Relaxed structures: I4/mcm Fe2B(211) on F-43m AlP(110)

3 cells of Fe2B(211) on 4 of AlP(110), with [01-1] along [1-1-2]; the film is strained by +3.3% and +0.0% in the plane and −1.8% along its normal. The learned potential PET-MAD placed the film on the substrate, for up to three pairs of terminations. DFT then relaxed up to 6 Å on each side of the interface, with the rest of the substrate held and the rest of the film rigid, and the same atoms of each slab alone.

The interface (40 Al, 36 B, 72 Fe and 40 P atoms), relaxed in r2SCAN+rVV10:
188
Lattice="3.8633 5.4636 0 -11.59 5.4636 0 0 0 43.2" pbc="T T F"
P -0.005 1.223 6.726
P -7.732 6.686 6.726
P -3.868 6.686 6.726
P -0.005 6.686 6.726
Al -1.936 2.326 7.333
Al -9.663 7.79 7.333
Al -5.799 7.79 7.333
Al -1.936 7.79 7.333
Al -0.001 0.003 8.748
Al -7.728 5.466 8.748
Al -3.864 5.466 8.748
Al -0.001 5.466 8.748
P -5.797 4.099 8.842
P -1.934 4.099 8.842
P 1.93 4.099 8.842
P -5.797 9.562 8.842
P 0 1.342 10.741
P -7.727 6.805 10.741
P -3.863 6.805 10.741
P 0 6.805 10.741
Al -1.93 2.717 10.78
Al -9.657 8.181 10.78
Al -5.794 8.181 10.78
Al -1.93 8.181 10.78
Al 0 0 12.688
P -5.795 4.098 12.688
P -1.932 4.098 12.688
P 1.932 4.098 12.688
Al -7.727 5.464 12.688
Al -3.863 5.464 12.688
Al 0 5.464 12.688
P -5.795 9.561 12.688
P 0 1.366 14.619
Al -5.795 2.732 14.619
Al -1.932 2.732 14.619
Al 1.932 2.732 14.619
P -7.727 6.83 14.619
P -3.863 6.83 14.619
P 0 6.829 14.619
Al -5.795 8.195 14.619
Al 0 0 16.551
P -5.795 4.098 16.551
P -1.932 4.098 16.551
P 1.932 4.098 16.551
Al -7.727 5.464 16.551
Al -3.863 5.464 16.551
Al 0 5.464 16.551
P -5.795 9.561 16.551
P 0 1.366 18.483
Al -5.795 2.732 18.483
Al -1.932 2.732 18.483
Al 1.932 2.732 18.483
P -7.727 6.83 18.483
P -3.863 6.83 18.483
P 0 6.829 18.483
Al -5.795 8.195 18.483
P 1.931 4.245 20.322
P -1.927 4.098 20.425
Al -7.745 5.432 20.401
Al -3.916 5.382 20.401
Al -11.509 5.464 20.376
Al -0.043 5.514 20.407
P -5.767 9.504 20.442
P -5.862 4.013 20.5
P 0.143 1.457 22.201
P -7.831 6.955 22.205
Al -1.859 2.699 22.334
Al 1.964 2.983 22.253
P -0.068 6.96 22.278
Al -5.747 8.019 22.291
P -3.935 6.506 22.451
Al -2.155 8.147 22.547
Al -11.206 5.756 24.209
P -7.055 3.997 24.296
P 2.23 4.406 24.264
Al 0.185 5.985 24.34
Al -4.541 5.097 24.387
Al -8.246 6.539 24.448
P -5.708 8.893 24.47
P -1.29 3.255 24.617
B -1.304 4.915 25.724
B -8.969 8.447 25.702
Fe -1.787 1.34 25.847
Fe -5.559 3.146 25.807
B -5.098 6.671 25.846
Fe -9.581 5.072 25.881
Fe -3.086 3.691 26.059
Fe 0.81 4.264 26.118
Fe -6.815 5.467 26.086
Fe -3.021 6.215 26.117
Fe -6.89 7.931 26.104
Fe 0.815 1.843 26.158
Fe -4.218 8.538 26.315
Fe -0.389 6.713 26.517
Fe -8.124 10.331 26.466
B -4.765 4.972 26.677
B -8.643 6.759 26.656
B -0.943 3.039 26.774
B -4.498 3.046 27.645
B -8.359 4.893 27.59
B -0.647 1.228 27.66
Fe -1.263 4.863 27.835
Fe -8.977 8.52 27.824
Fe -5.095 6.742 27.86
Fe -6.279 4.292 28.122
Fe 1.409 5.488 28.106
Fe -2.441 7.318 28.109
Fe -6.31 9.139 28.082
Fe -2.445 2.451 28.151
Fe -10.146 6.109 28.169
Fe 0.256 3.057 28.488
Fe -3.603 4.886 28.464
Fe -7.46 6.71 28.455
B -4.214 8.574 28.541
B -0.363 6.702 28.637
B -8.091 10.374 28.606
B -0.05 4.872 29.627
B -3.893 6.667 29.641
B -7.762 8.506 29.619
Fe -0.631 1.228 29.797
Fe -4.502 3.059 29.791
Fe -8.347 4.874 29.765
Fe -1.825 3.65 30.126
Fe 2.032 4.262 30.093
Fe -5.688 5.478 30.125
Fe -1.835 6.079 30.114
Fe -9.541 7.304 30.135
Fe -5.679 7.911 30.087
Fe 0.839 6.679 30.443
Fe -3.025 8.501 30.428
Fe -6.883 10.32 30.433
B 0.256 3.046 30.622
B -3.608 4.867 30.622
B -7.471 6.688 30.622
B 0.555 1.209 31.605
B -3.308 3.03 31.605
B -7.171 4.852 31.605
Fe -0.036 4.849 31.768
Fe -3.899 6.67 31.768
Fe -7.763 8.492 31.768
Fe -1.227 2.414 32.094
Fe -5.09 4.236 32.094
Fe 2.638 5.452 32.098
Fe -8.954 6.057 32.094
Fe -1.226 7.274 32.098
Fe -5.089 9.095 32.098
Fe 1.446 3.018 32.424
Fe -2.417 4.839 32.424
Fe -6.28 6.66 32.424
B 0.855 6.658 32.587
B -3.008 8.479 32.587
B -6.872 10.3 32.587
B 1.155 4.821 33.57
B -2.708 6.642 33.57
B -6.572 8.463 33.57
Fe 0.563 1.176 33.733
Fe -3.3 2.997 33.733
Fe -7.163 4.819 33.733
Fe -0.626 3.6 34.063
Fe -4.49 5.422 34.063
Fe -0.628 6.026 34.059
Fe -8.353 7.243 34.063
Fe -4.491 7.847 34.059
Fe -8.354 9.669 34.059
Fe -1.817 1.166 34.39
Fe -5.681 2.987 34.39
Fe -9.544 4.808 34.39
B 1.454 2.985 34.553
B -2.409 4.806 34.553
B -6.272 6.627 34.553
B -2.109 2.969 35.535
B -5.973 4.79 35.535
B -9.836 6.612 35.535
Fe 1.163 4.788 35.699
Fe -2.701 6.609 35.699
Fe -6.564 8.43 35.699
Fe -0.028 2.353 36.025
Fe -3.892 4.174 36.025
Fe -7.755 5.995 36.025
Fe -0.027 7.212 36.029
Fe -3.89 9.033 36.029
Fe -7.754 10.855 36.029
Fe -1.218 4.777 36.355
Fe -5.081 6.599 36.355
Fe -8.945 8.42 36.355
B -1.81 1.133 36.518
B -5.673 2.954 36.518
B -9.536 4.775 36.518

The strained slab of I4/mcm Fe2B(211) alone (36 B and 72 Fe atoms), relaxed in r2SCAN+rVV10:
108
Lattice="3.8633 5.4636 0 -11.59 5.4636 0 0 0 24" pbc="T T F"
B -1.296 4.912 6.701
B -5.16 6.733 6.701
B -9.023 8.554 6.701
Fe -1.789 1.369 6.771
Fe -5.652 3.19 6.771
Fe -9.516 5.011 6.771
Fe 0.86 4.373 6.918
Fe -3.003 6.194 6.918
Fe -6.867 8.016 6.918
Fe 0.784 1.909 7.12
Fe -3.079 3.73 7.12
Fe -6.943 5.551 7.12
B -0.958 3.276 7.31
B -4.822 5.098 7.31
Fe -0.41 6.668 7.341
B -8.685 6.919 7.31
Fe -4.273 8.489 7.341
Fe -8.137 10.31 7.341
B -0.602 1.077 8.59
B -4.465 2.898 8.59
B -8.329 4.719 8.59
Fe -1.259 4.887 8.779
Fe -5.123 6.708 8.779
Fe -8.986 8.529 8.779
Fe -2.359 2.417 8.966
Fe -6.223 4.238 8.966
Fe 1.399 5.44 9
Fe -10.086 6.059 8.966
Fe -2.465 7.262 9
Fe -6.328 9.083 9
Fe 0.208 3.013 9.295
Fe -3.655 4.834 9.295
Fe -7.519 6.655 9.295
B -0.348 6.724 9.503
B -4.212 8.545 9.503
B -8.075 10.367 9.503
B -0.027 4.797 10.536
B -3.891 6.619 10.536
B -7.754 8.44 10.536
Fe -0.632 1.211 10.695
Fe -4.495 3.032 10.695
Fe -8.358 4.854 10.695
Fe -1.836 3.628 11.004
Fe 2.045 4.235 11.003
Fe -5.699 5.449 11.004
Fe -1.818 6.056 11.003
Fe -9.563 7.27 11.004
Fe -5.682 7.877 11.003
Fe 0.842 6.655 11.317
Fe -3.022 8.476 11.317
Fe -6.885 10.298 11.317
B 0.255 3.026 11.509
B -3.609 4.848 11.509
B -7.472 6.669 11.509
B 0.554 1.19 12.491
B -3.309 3.011 12.491
B -7.172 4.832 12.491
Fe -0.037 4.83 12.654
Fe -3.9 6.651 12.654
Fe -7.764 8.472 12.654
Fe -1.228 2.395 12.981
Fe -5.091 4.216 12.981
Fe 2.636 5.433 12.985
Fe -8.955 6.037 12.981
Fe -1.227 7.254 12.985
Fe -5.09 9.075 12.985
Fe 1.445 2.998 13.311
Fe -2.418 4.819 13.311
Fe -6.281 6.641 13.311
B 0.854 6.638 13.474
B -3.009 8.459 13.474
B -6.873 10.281 13.474
B 1.154 4.802 14.457
B -2.71 6.623 14.457
B -6.573 8.444 14.457
Fe 0.562 1.157 14.62
Fe -3.301 2.978 14.62
Fe -7.164 4.799 14.62
Fe -0.629 6.007 14.946
Fe -4.492 7.828 14.946
Fe -8.355 9.649 14.946
Fe -0.627 3.581 14.95
Fe -4.491 5.402 14.95
Fe -8.354 7.223 14.95
Fe -1.819 1.146 15.276
Fe -5.682 2.968 15.276
Fe -9.545 4.789 15.276
B 1.453 2.965 15.439
B -2.41 4.786 15.439
B -6.273 6.607 15.439
B -2.11 2.95 16.422
B -5.974 4.771 16.422
B -9.837 6.592 16.422
Fe 1.162 4.768 16.585
Fe -2.702 6.59 16.585
Fe -6.565 8.411 16.585
Fe -0.029 2.334 16.911
Fe -3.893 4.155 16.911
Fe -7.756 5.976 16.911
Fe -0.028 7.193 16.916
Fe -3.892 9.014 16.916
Fe -7.755 10.835 16.916
Fe -1.219 4.758 17.242
Fe -5.082 6.579 17.242
Fe -8.946 8.4 17.242
B -1.811 1.113 17.405
B -5.674 2.934 17.405
B -9.537 4.756 17.405
